Relaxed structures from a DFT study of the etch step *Hf + *OH + HCl(g) → *Hf-Cl + H2O(g) (HCl turning OH into H2O) on hydroxylated monoclinic HfO2(-111), with 2.3 terminal OH, 2.3 bridging OH and 2.3 H2O per nm²

They can include metastable forms and reference structures, such as a clean host or a free molecule. Learned potentials proposed many of the starting structures, and made any amorphous part.

A slab (ClH23Hf36O83), relaxed in r2SCAN+rVV10 with the first 54 atoms held:
143
Lattice="11.8704 0 0 -4.9449 11.0328 0 0 0 27.5" pbc="T T F"
H 5.781 0.335 6.001
H 0.175 4.016 6.001
H 6.436 7.677 6
H 2.74 1.61 6.149
H 3.403 8.965 6.148
O 3.085 2.509 6.249
H 2.27 3.106 6.204
H 9.008 5.277 6.155
H 8.532 6.772 6.205
O 3.746 9.864 6.249
H 2.931 10.46 6.204
O -2.521 6.178 6.25
O 6.57 0.337 6.549
O 7.226 7.679 6.548
O 0.965 4.016 6.55
H 7.351 2.435 6.778
H 1.745 6.111 6.779
H -3.86 9.795 6.774
O 7.866 3.129 7.224
O 2.26 6.805 7.224
O -3.345 10.486 7.223
O 10.631 0.476 7.784
O 5.025 4.154 7.785
O -0.58 7.831 7.784
O 4.208 0.469 7.934
O -1.397 4.146 7.936
O 4.867 7.824 7.935
Hf 9.511 2.274 8.338
Hf 3.906 5.952 8.338
Hf -1.699 9.63 8.337
Hf 3.778 2.548 8.42
Hf -1.828 6.225 8.42
Hf 4.438 9.903 8.42
O 8.237 0.675 8.486
O 2.632 4.353 8.487
O -2.974 8.031 8.483
Hf 6.253 0.118 8.597
O 1.75 1.951 8.561
Hf 0.649 3.796 8.598
O 8.016 5.628 8.565
Hf 6.913 7.473 8.598
O 2.41 9.307 8.561
Hf 0.501 0.396 8.899
Hf 6.766 4.074 8.9
Hf 1.161 7.751 8.899
O 5.815 2.093 9.198
O 0.21 5.771 9.199
O 6.476 9.449 9.198
O -0.583 2.231 9.48
O 5.682 5.909 9.48
O 0.077 9.586 9.479
O 8.479 3.11 9.806
O 2.873 6.789 9.806
O -2.731 10.466 9.805
O 3.744 2.839 10.452
O -1.865 6.522 10.47
O 4.397 10.212 10.453
O 6.619 0.16 10.834
O 7.284 7.51 10.843
O 1.011 3.861 10.852
O 0.196 0.296 11.026
O 6.468 3.971 11.024
O 0.867 7.644 11.02
Hf 5.474 1.985 11.356
Hf -0.161 5.675 11.351
Hf 6.128 9.359 11.354
O 4.209 0.409 11.604
O -1.408 4.095 11.6
Hf 5.996 5.968 11.619
O 4.867 7.769 11.564
Hf 0.392 9.648 11.618
Hf -0.271 2.308 11.668
O 9.654 1.683 11.847
Hf 8.512 3.482 11.827
O 4.027 5.366 11.82
Hf 2.922 7.197 11.786
O -1.562 9.028 11.81
Hf -2.705 10.838 11.807
Hf 8.391 0.097 12.039
Hf 2.804 3.754 12.014
Hf -2.822 7.462 12.052
O 1.769 1.805 12.365
O 8.027 5.485 12.399
O 2.421 9.17 12.386
O 7.236 1.936 12.564
O 1.621 5.632 12.597
O -3.978 9.291 12.553
O 4.514 2.903 12.928
O 5.145 10.238 12.932
O -1.053 6.591 12.98
O 5.974 6.328 13.635
O 0.405 9.969 13.638
O -0.219 2.725 13.683
O 3.228 7.259 13.901
O -2.362 10.893 13.929
O 8.837 3.551 13.983
O 2.457 3.669 14.151
O -3.188 7.379 14.168
O 3.067 11.023 14.186
Hf 1.48 1.687 14.498
Hf 7.734 5.383 14.505
Hf 2.145 9.072 14.538
Hf 1.98 5.653 14.635
O 0.218 0.111 14.727
Hf 7.609 1.981 14.797
O 6.461 3.837 14.797
Hf -3.621 9.329 14.8
O 5.61 1.422 14.914
Hf 4.463 3.209 14.972
Hf -1.117 6.942 15.003
O 0.939 7.482 15.024
O 6.27 8.749 14.953
Hf 5.131 10.59 14.964
Hf 4.967 7.194 15.117
Hf -0.608 10.858 15.103
O 0.123 5.104 15.208
Hf -1.277 3.511 15.284
O 9.644 1.578 15.391
O -2.367 5.372 15.519
O -1.557 8.973 15.455
O 3.226 1.615 15.624
O 3.842 5.358 15.559
O 3.873 8.978 15.642
O 0.46 2.486 16.137
O 6.606 6.286 16.199
O 1.065 10.044 16.194
H 7.118 6.938 16.7
H 1.58 10.724 16.655
O 7.318 1.911 16.842
O -3.883 9.253 16.853
H 0.764 2.749 17.007
O 5.15 3.284 17.121
O 5.805 10.656 17.123
H 6.017 2.743 17.154
H 6.667 10.136 17.196
H 10.965 0.55 17.3
H 5.416 4.2 17.282
O -1.027 6.802 17.301
H 8.094 2.08 17.391
H -3.085 9.207 17.387
H -1.179 5.874 17.587
Cl -1.642 3.666 17.832
H -0.255 7.142 17.764

A slab (ClH23Hf36O83), relaxed in r2SCAN+rVV10 with the first 54 atoms held:
143
Lattice="11.8704 0 0 -4.9449 11.0328 0 0 0 27.5" pbc="T T F"
H 5.781 0.335 6.001
H 0.175 4.016 6.001
H 6.436 7.677 6
H 2.74 1.61 6.149
H 3.403 8.965 6.148
O 3.085 2.509 6.249
H 2.27 3.106 6.204
H 9.008 5.277 6.155
H 8.532 6.772 6.205
O 3.746 9.864 6.249
H 2.931 10.46 6.204
O -2.521 6.178 6.25
O 6.57 0.337 6.549
O 7.226 7.679 6.548
O 0.965 4.016 6.55
H 7.351 2.435 6.778
H 1.745 6.111 6.779
H -3.86 9.795 6.774
O 7.866 3.129 7.224
O 2.26 6.805 7.224
O -3.345 10.486 7.223
O 10.631 0.476 7.784
O 5.025 4.154 7.785
O -0.58 7.831 7.784
O 4.208 0.469 7.934
O -1.397 4.146 7.936
O 4.867 7.824 7.935
Hf 9.511 2.274 8.338
Hf 3.906 5.952 8.338
Hf -1.699 9.63 8.337
Hf 3.778 2.548 8.42
Hf -1.828 6.225 8.42
Hf 4.438 9.903 8.42
O 8.237 0.675 8.486
O 2.632 4.353 8.487
O -2.974 8.031 8.483
Hf 6.253 0.118 8.597
O 1.75 1.951 8.561
Hf 0.649 3.796 8.598
O 8.016 5.628 8.565
Hf 6.913 7.473 8.598
O 2.41 9.307 8.561
Hf 0.501 0.396 8.899
Hf 6.766 4.074 8.9
Hf 1.161 7.751 8.899
O 5.815 2.093 9.198
O 0.21 5.771 9.199
O 6.476 9.449 9.198
O -0.583 2.231 9.48
O 5.682 5.909 9.48
O 0.077 9.586 9.479
O 8.479 3.11 9.806
O 2.873 6.789 9.806
O -2.731 10.466 9.805
O 3.744 2.838 10.452
O -1.865 6.522 10.47
O 4.397 10.212 10.453
O 6.619 0.16 10.834
O 7.284 7.51 10.843
O 1.011 3.861 10.852
O 0.196 0.296 11.026
O 6.468 3.97 11.024
O 0.867 7.643 11.02
Hf 5.475 1.985 11.356
Hf -0.161 5.675 11.352
Hf 6.128 9.359 11.354
O 4.209 0.408 11.603
O -1.407 4.095 11.601
Hf 5.996 5.968 11.619
O 4.867 7.77 11.564
Hf 0.392 9.648 11.618
Hf -0.271 2.309 11.668
O 9.654 1.684 11.847
Hf 8.513 3.482 11.827
O 4.026 5.365 11.818
Hf 2.922 7.196 11.786
O -1.562 9.028 11.809
Hf -2.705 10.838 11.807
Hf 8.391 0.097 12.04
Hf 2.805 3.753 12.014
Hf -2.822 7.461 12.052
O 1.769 1.805 12.366
O 8.027 5.484 12.399
O 2.421 9.17 12.386
O 7.237 1.936 12.564
O 1.621 5.632 12.597
O -3.978 9.292 12.553
O 4.514 2.903 12.928
O 5.146 10.241 12.932
O -1.053 6.59 12.98
O 5.973 6.327 13.634
O 0.405 9.968 13.638
O -0.22 2.722 13.683
O 3.228 7.258 13.901
O -2.362 10.892 13.929
O 8.837 3.55 13.984
O 2.457 3.668 14.151
O -3.188 7.378 14.167
O 3.067 11.023 14.186
Hf 1.481 1.687 14.498
Hf 7.733 5.383 14.506
Hf 2.145 9.072 14.538
Hf 1.979 5.653 14.635
O 0.22 0.11 14.734
Hf 7.609 1.981 14.798
O 6.461 3.837 14.799
Hf -3.621 9.327 14.8
O 5.61 1.422 14.914
O 6.268 8.748 14.946
Hf 4.463 3.209 14.972
Hf -1.117 6.942 15.003
O 0.939 7.481 15.024
Hf 5.13 10.589 14.963
Hf 4.967 7.193 15.117
Hf -0.608 10.858 15.103
O 0.121 5.105 15.206
Hf -1.277 3.51 15.285
O 9.644 1.577 15.392
O -2.368 5.372 15.519
O -1.558 8.973 15.456
O 3.226 1.615 15.624
O 3.842 5.356 15.559
O 3.873 8.977 15.642
O 0.463 2.49 16.135
O 6.607 6.291 16.198
O 1.064 10.043 16.194
H 7.12 6.951 16.691
H 1.579 10.722 16.657
O 7.318 1.913 16.843
O -3.889 9.228 16.852
H 0.761 2.742 17.011
O 5.148 3.28 17.122
O 5.804 10.642 17.125
H 6.016 2.742 17.155
H 6.663 10.119 17.196
H 10.965 0.534 17.313
H 5.409 4.196 17.287
O -1.027 6.803 17.302
H 8.095 2.083 17.391
H -3.091 9.184 17.385
H -1.178 5.875 17.588
Cl -1.64 3.663 17.833
H -0.252 7.141 17.762
